Relaxed structures from a DFT study of interstitial H near the interface of GeO2 on Ge(001)

They can include metastable forms and reference structures, such as a clean host or a free molecule. Learned potentials proposed many of the starting structures, and made any amorphous part.

A periodic cell (Ge124H7O63, charge +1), relaxed in r2SCAN:
194
Lattice="11.3532 0 0 0 11.3532 0 0.4811 -0.3806 28.5721" pbc="T T T"
H 4.362 9.268 0.045
O 5.016 4.826 0.103
O 5.789 0.569 0.59
O 3.166 2.829 0.817
O 8.583 8.231 0.783
H 11.152 5.43 1.014
Ge 7.216 1.369 1.302
Ge 2.034 7.435 1.27
Ge 9.767 9.476 1.3
Ge 1.972 1.651 1.426
Ge 4.287 4.028 1.504
Ge 10.188 4.358 1.514
Ge 3.869 9.164 1.469
Ge 7.458 7.11 1.645
Ge 0.202 8.399 2.643
Ge 8.611 11.192 2.637
Ge 0.188 2.754 2.743
Ge 2.949 5.637 2.734
Ge 3.064 11.179 2.682
Ge 5.925 2.791 2.821
Ge 5.742 8.358 2.841
Ge 8.753 5.596 3.011
Ge 4.497 1.256 4.14
Ge 10.08 1.266 4.072
Ge 1.537 9.882 4.128
Ge 1.56 4.2 4.181
Ge 7.196 9.861 4.155
Ge 7.27 4.173 4.302
Ge 4.404 6.913 4.258
Ge 10.226 7.046 4.253
Ge 3.032 2.727 5.516
Ge 8.722 2.695 5.585
Ge 2.965 8.42 5.564
Ge 8.687 8.461 5.553
Ge 0.132 11.261 5.564
Ge 5.863 11.258 5.642
Ge 0.211 5.585 5.675
Ge 5.825 5.558 5.688
Ge 1.579 1.337 6.953
Ge 7.299 1.314 7.037
Ge 4.405 4.122 7.037
Ge 10.113 4.14 7.021
Ge 7.283 7.029 6.997
Ge 4.409 9.822 6.994
Ge 10.097 9.847 7.014
Ge 1.615 7.005 7.067
Ge 2.98 -0.103 8.373
Ge 0.197 2.737 8.429
Ge 5.871 2.747 8.424
Ge 8.681 5.588 8.399
Ge 0.152 8.41 8.441
Ge 5.838 8.415 8.422
Ge 8.723 -0.085 8.453
Ge 3.018 5.563 8.476
Ge 4.363 1.362 9.78
Ge 7.279 4.189 9.835
Ge 1.583 9.847 9.827
Ge 7.309 9.799 9.829
Ge 10.147 1.327 9.876
Ge 1.585 4.141 9.895
Ge 4.468 6.977 9.877
Ge 10.078 6.98 9.86
Ge 6.018 0.124 11.037
Ge 8.755 2.83 11.234
Ge 2.978 8.392 11.229
Ge 0.196 -0.127 11.282
Ge 3.015 2.722 11.321
Ge 5.856 5.542 11.301
Ge 11.495 5.566 11.281
Ge 8.673 8.387 11.315
H 5.142 10.647 12.186
Ge 7.28 1.471 12.609
Ge 1.623 1.247 12.729
Ge 4.425 4.154 12.745
Ge 1.569 6.99 12.664
Ge 7.237 6.959 12.734
Ge 10.138 9.805 12.692
Ge 10.127 4.174 12.764
Ge 4.143 9.589 13.019
Ge 8.629 -0.051 13.895
Ge 11.571 2.676 14.104
Ge 2.96 5.586 14.103
Ge 5.839 2.726 14.163
Ge 8.682 5.6 14.178
Ge 5.799 8.287 14.241
Ge 11.573 8.381 14.154
Ge 2.915 -0.108 14.373
Ge 7.302 9.865 15.332
Ge 10.053 1.238 15.388
Ge 1.624 4.109 15.518
Ge 7.257 4.166 15.584
Ge 10.173 6.958 15.594
Ge 4.526 1.252 15.683
Ge 4.245 6.969 15.682
Ge 1.508 9.756 15.801
Ge 9.143 8.933 16.602
Ge 8.936 2.873 16.798
Ge 10.844 10.762 16.769
Ge 3.328 3.019 16.946
Ge 11.351 5.257 16.922
Ge 5.638 5.427 16.932
Ge 6.023 11.115 16.932
O 10.1 4.077 17.324
Ge 2.94 8.387 17.33
O 4.507 4.206 17.565
H 6.918 0.615 17.827
O 6.37 6.443 18.195
O 8.379 8.813 18.207
O 8.438 2.153 18.339
H 0.585 5.617 18.265
O 10.745 0.161 18.381
O 2.502 2.45 18.402
Ge 4.701 9.711 18.421
O 2.084 7.424 18.617
O 10.669 7.497 19.343
O 3.951 11.081 19.251
O 6.735 3.911 19.57
Ge 9.183 8.385 19.701
O 5.51 8.738 19.669
O 1.081 9.749 19.675
Ge 8.237 3.019 19.84
Ge 6.347 7.205 19.779
Ge 0.943 8.012 19.829
Ge 11.045 10.792 19.94
Ge 2.592 2.943 20.081
O 9.63 4.003 20.176
O 3.839 4.14 20.305
O 1.109 3.758 20.464
O 7.952 7.438 20.477
O 9.696 9.833 20.549
Ge 5.497 4.391 20.738
Ge 3.962 0.22 20.92
O 11.465 0.741 20.98
O 5.611 6.122 20.951
O 2.83 1.532 21.073
O 8.037 1.903 21.164
O 5.59 0.709 21.32
Ge 10.95 3.901 21.316
O 1.238 7.616 21.502
O 3.503 10.202 21.881
Ge 6.57 1.904 22.123
O 10.884 5.45 22.07
O 5.886 3.519 22.202
O 10.682 2.766 22.608
O 5.689 8.4 22.584
Ge 11.209 1.105 22.672
Ge 0.419 6.739 22.796
Ge 4.42 9.485 23.177
O 10.017 0.007 23.256
O 3.401 2.815 23.581
O 10.442 7.572 23.621
O 1.263 0.971 23.701
O 7.706 6.42 23.72
O 6.988 1.508 23.751
Ge 6.117 7.172 23.789
O 1.7 6.248 23.886
H 3.929 3.521 23.974
O 4.673 6.136 23.972
O 3.221 8.621 24.106
O 5.016 10.825 24.133
Ge 3.184 6.932 24.55
Ge 2.104 2.226 24.585
Ge 9.241 6.731 24.616
O 7.913 10.338 24.649
Ge 6.551 0.085 24.655
Ge 9.509 -0.282 24.912
O 1.014 3.554 24.884
O 10.058 5.254 25.095
O 6.026 8.241 25.189
O 10.487 9.783 25.547
H 9.484 0.963 25.773
O 2.821 1.505 26.008
Ge 11.248 4.312 25.971
O 8.741 7.633 26.047
O 6.396 0.676 26.296
O 3.085 6.707 26.284
Ge 7.097 8.024 26.538
O 1.712 10.173 26.48
O 10.387 3.005 26.777
O 11.796 7.726 26.913
Ge 11.528 9.446 26.88
Ge 2.657 0.148 27.074
O 0.855 5.103 27.215
O 6.39 6.617 27.29
Ge 1.729 6.628 27.417
O 6.914 9.462 27.519
O 4.19 10.767 27.497
O 8.129 4.36 27.639
Ge 5.931 10.937 27.564
Ge 9.362 3.226 28.193
Ge 6.956 5.412 28.429
O 10.811 9.926 28.41
O 1.771 0.663 28.495
O 8.605 1.655 28.505

A periodic cell (Ge124H7O63, net moment 1 μB), relaxed in r2SCAN:
194
Lattice="11.3532 0 0 0 11.3532 0 0.4811 -0.3806 28.5721" pbc="T T T"
H 4.346 9.277 0.041
O 5.009 4.824 0.097
O 5.792 0.573 0.58
O 3.16 2.831 0.812
O 8.576 8.235 0.778
H 11.144 5.431 1.007
Ge 7.218 1.373 1.301
Ge 2.033 7.433 1.274
Ge 9.762 9.475 1.304
Ge 1.965 1.655 1.425
Ge 4.282 4.029 1.503
Ge 10.181 4.361 1.516
Ge 3.862 9.167 1.468
Ge 7.452 7.115 1.647
Ge 0.197 8.398 2.641
Ge 8.607 11.194 2.638
Ge 0.181 2.755 2.744
Ge 2.947 5.637 2.736
Ge 3.054 11.181 2.681
Ge 5.922 2.794 2.815
Ge 5.734 8.36 2.841
Ge 8.744 5.599 3.011
Ge 4.492 1.261 4.132
Ge 10.073 1.268 4.076
Ge 1.525 9.885 4.129
Ge 1.554 4.203 4.18
Ge 10.219 7.051 4.25
Ge 7.186 9.867 4.155
Ge 7.261 4.175 4.303
Ge 4.398 6.913 4.264
Ge 3.028 2.73 5.51
Ge 8.681 8.466 5.549
Ge 8.711 2.696 5.586
Ge 2.962 8.43 5.564
Ge 0.117 11.26 5.573
Ge 5.854 11.268 5.638
Ge 0.205 5.592 5.669
Ge 5.816 5.552 5.699
Ge 1.579 1.34 6.944
Ge 7.287 1.317 7.042
Ge 4.397 4.106 7.049
Ge 10.107 4.147 7.012
Ge 7.274 7.039 6.991
Ge 4.4 9.838 6.994
Ge 10.07 9.852 7.027
Ge 1.608 7.013 7.059
Ge 2.978 -0.082 8.381
Ge 0.194 2.741 8.41
Ge 5.851 2.721 8.447
Ge 8.676 5.596 8.388
Ge 0.147 8.421 8.434
Ge 5.843 8.441 8.411
Ge 8.682 -0.091 8.474
Ge 3.013 5.572 8.462
Ge 4.397 1.306 9.832
Ge 10.143 1.33 9.849
Ge 7.268 4.195 9.814
Ge 4.449 7.017 9.841
Ge 10.075 6.989 9.846
Ge 1.587 9.848 9.819
Ge 1.581 4.145 9.873
Ge 7.239 9.844 9.877
Ge 8.73 2.81 11.199
Ge 5.858 5.599 11.245
Ge 3.02 8.451 11.24
Ge 0.198 -0.111 11.262
Ge 5.775 -0.106 11.273
Ge 3.021 2.726 11.286
Ge 11.497 5.572 11.26
Ge 8.661 8.408 11.278
Ge 7.237 1.415 12.516
Ge 1.582 7.018 12.616
Ge 1.631 1.265 12.712
Ge 4.418 4.222 12.665
Ge 10.104 4.173 12.728
Ge 7.235 6.992 12.713
Ge 10.12 9.823 12.664
Ge 4.381 9.84 12.764
Ge 8.626 -0.008 13.867
Ge 5.961 2.885 13.997
Ge 11.573 2.696 14.066
Ge 2.972 5.627 14.063
Ge 8.681 5.622 14.145
Ge 5.774 8.373 14.148
Ge 11.552 8.369 14.098
Ge 2.932 -0.171 14.277
H 5.041 1.895 14.883
Ge 7.3 9.894 15.291
Ge 10.076 1.25 15.355
Ge 1.633 4.139 15.46
Ge 7.281 4.211 15.578
Ge 4.264 7.021 15.63
Ge 10.161 6.974 15.555
Ge 1.513 9.726 15.709
Ge 4.05 0.87 16.192
Ge 9.145 8.964 16.556
Ge 10.883 10.765 16.718
Ge 8.96 2.884 16.76
Ge 11.357 5.279 16.872
Ge 5.626 5.453 16.905
Ge 3.258 3.066 16.989
Ge 6.043 11.062 16.978
O 10.112 4.097 17.3
Ge 2.939 8.406 17.29
O 4.543 4.18 17.53
H 6.872 0.616 17.882
H 0.595 5.643 18.215
O 6.333 6.423 18.224
O 8.37 8.824 18.163
O 10.84 0.173 18.336
O 8.471 2.15 18.303
Ge 4.732 9.651 18.438
O 2.324 2.714 18.46
O 2.089 7.441 18.596
O 10.673 7.53 19.308
O 3.974 11.044 19.254
O 6.826 3.921 19.597
Ge 9.187 8.422 19.652
O 5.454 8.677 19.739
O 1.11 9.754 19.733
Ge 8.311 2.99 19.818
Ge 6.363 7.187 19.804
Ge 0.949 8.014 19.81
Ge 11.077 10.816 19.906
O 9.744 3.922 20.148
Ge 2.618 3.016 20.152
O 3.937 4.142 20.303
O 7.979 7.469 20.456
O 9.695 9.882 20.485
O 1.233 3.847 20.787
Ge 5.585 4.376 20.767
Ge 3.991 0.212 20.907
O 11.464 0.774 20.958
O 2.881 1.541 21.04
O 5.716 6.098 21.025
O 8.088 1.858 21.129
O 5.629 0.668 21.32
Ge 10.96 3.894 21.401
O 1.219 7.551 21.472
O 3.501 10.227 21.901
Ge 6.632 1.856 22.102
O 5.948 3.468 22.216
O 10.787 5.439 22.151
O 5.689 8.406 22.587
Ge 11.203 1.086 22.66
O 10.617 2.729 22.652
Ge 0.392 6.731 22.794
O 10.053 -0.063 23.236
Ge 4.421 9.488 23.181
O 3.397 2.828 23.575
O 10.438 7.591 23.633
O 1.271 0.975 23.674
O 7.058 1.453 23.726
O 7.702 6.416 23.718
Ge 6.109 7.164 23.779
O 1.683 6.251 23.881
H 3.929 3.525 23.979
O 4.661 6.131 23.956
O 3.216 8.618 24.098
O 5.03 10.817 24.145
Ge 3.173 6.928 24.539
Ge 2.097 2.231 24.57
Ge 9.236 6.736 24.616
O 7.931 10.299 24.649
Ge 6.578 0.057 24.651
Ge 9.527 -0.314 24.894
O 0.999 3.553 24.867
O 10.05 5.262 25.108
O 6.014 8.226 25.185
O 10.498 9.764 25.558
H 9.502 0.951 25.726
O 2.809 1.512 25.995
Ge 11.244 4.312 25.968
O 8.731 7.632 26.046
O 6.426 0.668 26.284
O 3.083 6.699 26.273
Ge 7.086 8.016 26.535
O 1.717 10.176 26.48
O 10.383 3.005 26.772
O 0.455 7.721 26.921
Ge 11.54 9.44 26.892
Ge 2.655 0.159 27.07
O 0.865 5.095 27.205
O 6.382 6.609 27.287
Ge 1.74 6.619 27.423
O 6.903 9.457 27.51
O 4.195 10.787 27.477
O 8.122 4.357 27.636
Ge 5.936 10.942 27.557
Ge 9.36 3.228 28.193
Ge 6.952 5.41 28.433
O 10.817 9.926 28.414
O 1.768 0.675 28.486
O 8.605 1.655 28.497

A periodic cell (Ge124H7O63, charge +1), relaxed in HSE06:
194
Lattice="11.3532 0 0 0 11.3532 0 0.4811 -0.3806 28.5721" pbc="T T T"
O 5.01 4.841 0.138
H 4.337 9.284 0.06
O 5.803 0.549 0.582
O 8.586 8.237 0.814
O 3.162 2.825 0.854
H 11.169 5.424 1.03
Ge 7.21 1.352 1.315
Ge 2.03 7.423 1.282
Ge 9.77 9.474 1.322
Ge 1.97 1.647 1.446
Ge 4.282 4.025 1.522
Ge 10.192 4.357 1.523
Ge 3.86 9.158 1.49
Ge 7.459 7.109 1.651
Ge 2.943 5.631 2.748
Ge 0.199 8.387 2.656
Ge 3.053 11.17 2.702
Ge 8.606 11.185 2.655
Ge 0.179 2.745 2.754
Ge 5.917 2.776 2.829
Ge 5.739 8.346 2.852
Ge 8.747 5.589 3.017
Ge 10.073 1.258 4.085
Ge 1.528 9.87 4.142
Ge 4.492 1.243 4.151
Ge 1.552 4.191 4.189
Ge 7.188 9.851 4.166
Ge 7.266 4.16 4.306
Ge 4.4 6.902 4.271
Ge 10.221 7.037 4.26
Ge 3.024 2.714 5.516
Ge 8.714 2.685 5.593
Ge 2.964 8.415 5.569
Ge 8.681 8.45 5.556
Ge 0.12 11.25 5.577
Ge 5.818 5.537 5.698
Ge 0.203 5.576 5.68
Ge 5.858 11.248 5.652
Ge 1.571 1.331 6.955
Ge 7.293 1.304 7.047
Ge 4.402 4.086 7.043
Ge 10.106 4.131 7.025
Ge 7.28 7.015 6.994
Ge 4.405 9.813 7.003
Ge 10.077 9.837 7.023
Ge 1.613 6.998 7.062
Ge 2.98 -0.097 8.374
Ge 0.186 2.727 8.432
Ge 5.855 2.711 8.447
Ge 8.674 5.577 8.401
Ge 0.144 8.402 8.431
Ge 5.848 8.409 8.418
Ge 8.703 -0.099 8.468
Ge 3.009 5.536 8.453
Ge 4.382 1.306 9.82
Ge 7.271 4.168 9.828
Ge 4.467 6.947 9.834
Ge 10.08 6.974 9.85
Ge 1.582 9.841 9.804
Ge 10.136 1.317 9.877
Ge 1.579 4.135 9.887
Ge 7.274 9.815 9.852
Ge 5.841 -0.068 11.206
Ge 8.712 2.79 11.238
Ge 2.978 8.367 11.177
Ge 0.193 -0.142 11.274
Ge 3.028 2.726 11.3
Ge 5.858 5.539 11.284
Ge 11.495 5.566 11.275
Ge 8.674 8.389 11.288
Ge 4.617 9.607 12.496
Ge 7.216 1.407 12.583
Ge 1.58 7.003 12.649
Ge 1.582 1.299 12.699
Ge 4.42 4.165 12.733
Ge 10.1 4.169 12.74
Ge 7.269 6.941 12.708
Ge 10.123 9.81 12.684
H 3.67 10.422 13.633
Ge 8.628 -0.031 13.888
Ge 5.847 2.74 14.135
Ge 11.544 2.708 14.095
Ge 2.96 5.604 14.088
Ge 11.578 8.401 14.127
Ge 8.692 5.599 14.165
Ge 5.833 8.307 14.162
Ge 2.759 0.125 14.54
Ge 7.3 9.875 15.304
Ge 10.04 1.264 15.383
Ge 1.615 4.134 15.503
Ge 7.246 4.184 15.566
Ge 4.251 7.034 15.619
Ge 10.18 6.978 15.57
Ge 4.553 1.341 15.725
Ge 1.48 9.761 15.809
Ge 9.134 8.943 16.58
Ge 8.92 2.898 16.793
Ge 10.819 10.782 16.762
Ge 11.34 5.276 16.907
Ge 5.638 5.492 16.887
Ge 6.019 11.12 16.916
Ge 3.329 3.096 16.955
O 10.079 4.11 17.292
Ge 2.948 8.411 17.313
O 4.469 4.324 17.536
H 6.94 0.611 17.797
H 0.582 5.629 18.249
O 6.393 6.466 18.159
O 8.401 8.822 18.191
O 8.425 2.178 18.329
O 10.76 0.152 18.382
O 2.531 2.487 18.401
Ge 4.697 9.736 18.421
O 2.082 7.432 18.573
O 10.673 7.496 19.32
O 3.967 11.092 19.274
O 6.746 3.93 19.575
O 5.522 8.741 19.627
Ge 6.36 7.217 19.742
Ge 9.195 8.385 19.68
O 1.083 9.726 19.651
Ge 8.238 3.03 19.835
Ge 0.946 7.995 19.8
Ge 11.067 10.779 19.933
Ge 2.605 2.96 20.081
O 9.643 3.986 20.174
O 3.855 4.144 20.298
O 7.958 7.446 20.442
O 1.115 3.752 20.458
O 9.716 9.823 20.527
Ge 5.505 4.414 20.727
Ge 3.976 0.237 20.937
O 5.611 6.142 20.903
O 11.523 0.692 20.991
O 2.859 1.557 21.07
O 8.026 1.922 21.158
O 5.592 0.741 21.34
Ge 10.96 3.888 21.311
O 1.22 7.589 21.467
O 3.529 10.225 21.903
Ge 6.574 1.935 22.13
O 10.905 5.42 22.087
O 5.898 3.548 22.188
O 10.7 2.73 22.575
O 5.687 8.4 22.592
Ge 11.263 1.088 22.669
Ge 0.423 6.731 22.782
Ge 4.439 9.493 23.193
O 10.101 -0.024 23.274
O 3.417 2.872 23.637
O 10.444 7.544 23.614
O 1.317 1.005 23.692
O 7.704 6.418 23.709
O 6.977 1.544 23.757
Ge 6.118 7.168 23.783
O 1.717 6.272 23.859
H 3.939 3.573 24.038
O 4.674 6.144 23.971
O 3.247 8.625 24.12
O 5.054 10.824 24.137
Ge 3.19 6.937 24.549
Ge 2.118 2.254 24.61
Ge 9.236 6.717 24.606
O 7.935 10.384 24.625
Ge 6.571 0.115 24.658
Ge 9.537 -0.278 24.912
O 0.994 3.547 24.905
O 10.046 5.25 25.11
O 6.038 8.225 25.182
O 10.456 9.781 25.61
H 9.523 0.986 25.745
O 2.814 1.533 26.036
Ge 11.233 4.311 25.985
O 8.726 7.617 26.026
O 6.412 0.669 26.304
O 3.071 6.691 26.274
Ge 7.094 8.009 26.534
O 1.686 10.229 26.47
O 10.375 3.014 26.795
O 0.484 7.756 26.95
Ge 11.538 9.464 26.908
Ge 2.662 0.165 27.084
O 0.835 5.121 27.214
O 6.401 6.607 27.293
Ge 1.737 6.623 27.425
O 6.893 9.448 27.499
O 4.194 10.776 27.478
Ge 5.932 10.929 27.561
O 8.111 4.334 27.678
Ge 9.357 3.217 28.213
Ge 6.95 5.408 28.438
O 10.844 9.922 28.45
O 1.791 0.658 28.514
O 8.624 1.649 28.548

A periodic cell (Ge124H7O63, net moment 1 μB), relaxed in HSE06:
194
Lattice="11.3532 0 0 0 11.3532 0 0.4811 -0.3806 28.5721" pbc="T T T"
O 4.996 4.855 0.138
H 4.31 9.302 0.064
O 5.791 0.566 0.575
O 3.143 2.851 0.843
O 8.57 8.255 0.808
H 11.144 5.444 1.021
Ge 7.193 1.367 1.324
Ge 2.015 7.439 1.302
Ge 9.755 9.49 1.326
Ge 1.951 1.672 1.437
Ge 4.265 4.043 1.525
Ge 10.175 4.38 1.535
Ge 3.841 9.18 1.497
Ge 7.444 7.13 1.654
Ge 0.18 8.407 2.664
Ge 3.026 11.198 2.696
Ge 8.591 11.201 2.661
Ge 0.166 2.765 2.757
Ge 5.897 2.794 2.833
Ge 2.933 5.647 2.759
Ge 5.724 8.366 2.854
Ge 8.728 5.613 3.024
Ge 10.058 1.279 4.088
Ge 1.505 9.903 4.14
Ge 4.462 1.266 4.151
Ge 1.537 4.21 4.196
Ge 7.172 9.869 4.173
Ge 7.246 4.183 4.309
Ge 4.388 6.924 4.277
Ge 10.202 7.059 4.268
Ge 3.008 2.741 5.531
Ge 8.696 2.707 5.592
Ge 2.952 8.453 5.557
Ge 8.664 8.47 5.569
Ge 0.097 11.271 5.589
Ge 5.828 11.267 5.644
Ge 0.189 5.6 5.682
Ge 5.805 5.559 5.709
Ge 1.559 1.347 6.962
Ge 7.255 1.328 7.028
Ge 10.091 4.153 7.023
Ge 1.598 7.046 7.042
Ge 7.264 7.038 7.011
Ge 4.393 9.83 7.015
Ge 10.05 9.863 7.04
Ge 4.382 4.12 7.061
Ge 2.969 -0.079 8.387
Ge 0.172 2.75 8.428
Ge 3.003 5.62 8.441
Ge 8.664 5.595 8.409
Ge 5.836 8.43 8.444
Ge 11.491 8.428 8.435
Ge 8.631 -0.085 8.458
Ge 5.837 2.726 8.452
Ge 4.389 1.306 9.837
Ge 10.074 1.335 9.826
Ge 1.57 4.209 9.833
Ge 7.252 4.187 9.83
Ge 1.586 9.845 9.82
Ge 4.443 7.003 9.882
Ge 10.071 7.001 9.851
Ge 7.226 9.848 9.899
Ge 11.476 -0.124 11.187
Ge 3.031 2.814 11.208
Ge 8.691 2.798 11.233
Ge 5.764 -0.101 11.302
Ge 5.849 5.557 11.292
Ge 11.488 5.587 11.268
Ge 8.67 8.414 11.293
Ge 3.016 8.454 11.268
Ge 1.431 1.48 12.441
Ge 7.214 1.395 12.579
Ge 1.6 7.004 12.629
Ge 4.433 4.15 12.741
Ge 10.072 4.194 12.721
Ge 7.254 6.973 12.711
Ge 10.142 9.825 12.688
Ge 4.428 9.792 12.797
H 2.276 0.572 13.589
Ge 8.631 -0.037 13.901
Ge 11.524 2.735 14.038
Ge 2.982 5.605 14.08
Ge 8.67 5.613 14.138
Ge 0.261 8.387 14.117
Ge 5.862 2.698 14.156
Ge 5.815 8.333 14.155
Ge 3.251 10.955 14.61
Ge 7.34 9.835 15.324
Ge 10.099 1.24 15.36
Ge 1.66 4.079 15.453
Ge 10.211 6.943 15.519
Ge 7.285 4.156 15.556
Ge 4.295 7.007 15.623
Ge 4.668 1.235 15.784
Ge 1.575 9.64 15.844
Ge 9.215 8.915 16.549
Ge 10.923 10.751 16.726
Ge 8.992 2.888 16.776
Ge 11.395 5.249 16.843
Ge 3.359 3.003 16.917
Ge 5.659 5.436 16.875
Ge 6.158 11.081 17.012
O 10.137 4.103 17.309
Ge 2.971 8.293 17.362
O 4.488 4.25 17.495
H 7.113 0.456 17.955
H 0.659 5.68 18.153
O 6.384 6.409 18.174
O 8.479 8.751 18.161
O 8.488 2.178 18.319
O 10.819 0.116 18.355
O 2.519 2.471 18.377
Ge 4.727 9.682 18.401
O 2.183 7.347 18.716
O 3.97 11.037 19.257
O 10.724 7.425 19.383
O 6.754 3.89 19.56
O 5.547 8.707 19.64
Ge 6.381 7.183 19.743
Ge 9.24 8.331 19.666
O 1.111 9.674 19.656
Ge 8.262 3.019 19.819
Ge 0.993 7.946 19.856
Ge 11.098 10.737 19.904
Ge 2.618 2.945 20.051
O 9.639 4.003 20.2
O 3.864 4.135 20.274
O 7.986 7.413 20.431
O 1.128 3.729 20.458
O 9.74 9.791 20.496
Ge 5.516 4.386 20.709
Ge 3.987 0.205 20.906
O 5.653 6.108 20.924
O 11.548 0.648 20.974
O 2.896 1.546 21.046
O 8.041 1.895 21.131
O 5.609 0.685 21.329
Ge 10.975 3.874 21.31
O 1.234 7.598 21.546
O 3.523 10.218 21.904
Ge 6.587 1.896 22.097
O 10.941 5.385 22.129
O 5.892 3.5 22.165
Ge 11.271 1.055 22.642
O 10.701 2.693 22.551
O 5.677 8.382 22.596
Ge 0.426 6.715 22.825
Ge 4.433 9.485 23.189
O 10.109 -0.054 23.258
O 3.387 2.891 23.621
O 10.43 7.525 23.634
O 1.317 0.989 23.679
O 6.994 1.516 23.73
O 7.692 6.402 23.731
Ge 6.108 7.157 23.792
O 1.702 6.265 23.931
H 3.91 3.589 24.026
O 4.664 6.137 23.997
O 3.244 8.622 24.126
O 5.056 10.81 24.136
Ge 6.576 0.102 24.646
Ge 2.103 2.248 24.595
Ge 9.222 6.706 24.626
Ge 3.187 6.941 24.581
O 7.94 10.371 24.627
Ge 9.544 -0.288 24.897
O 0.961 3.522 24.903
O 10.029 5.242 25.138
O 6.034 8.227 25.182
O 10.46 9.778 25.61
H 9.535 0.985 25.72
O 2.812 1.53 26.015
Ge 11.229 4.306 25.998
O 8.717 7.619 26.039
O 6.415 0.67 26.29
O 3.082 6.722 26.311
Ge 7.083 8.015 26.54
O 1.684 10.226 26.479
O 10.371 3.017 26.819
Ge 11.533 9.465 26.916
O 0.475 7.756 26.963
Ge 2.654 0.175 27.079
O 0.853 5.118 27.207
O 6.388 6.613 27.294
Ge 1.735 6.63 27.448
O 6.882 9.457 27.5
O 4.19 10.793 27.47
Ge 5.927 10.942 27.555
O 8.097 4.343 27.682
Ge 9.344 3.231 28.229
Ge 6.938 5.42 28.447
O 10.833 9.935 28.449
O 1.778 0.686 28.498
O 8.609 1.662 28.556
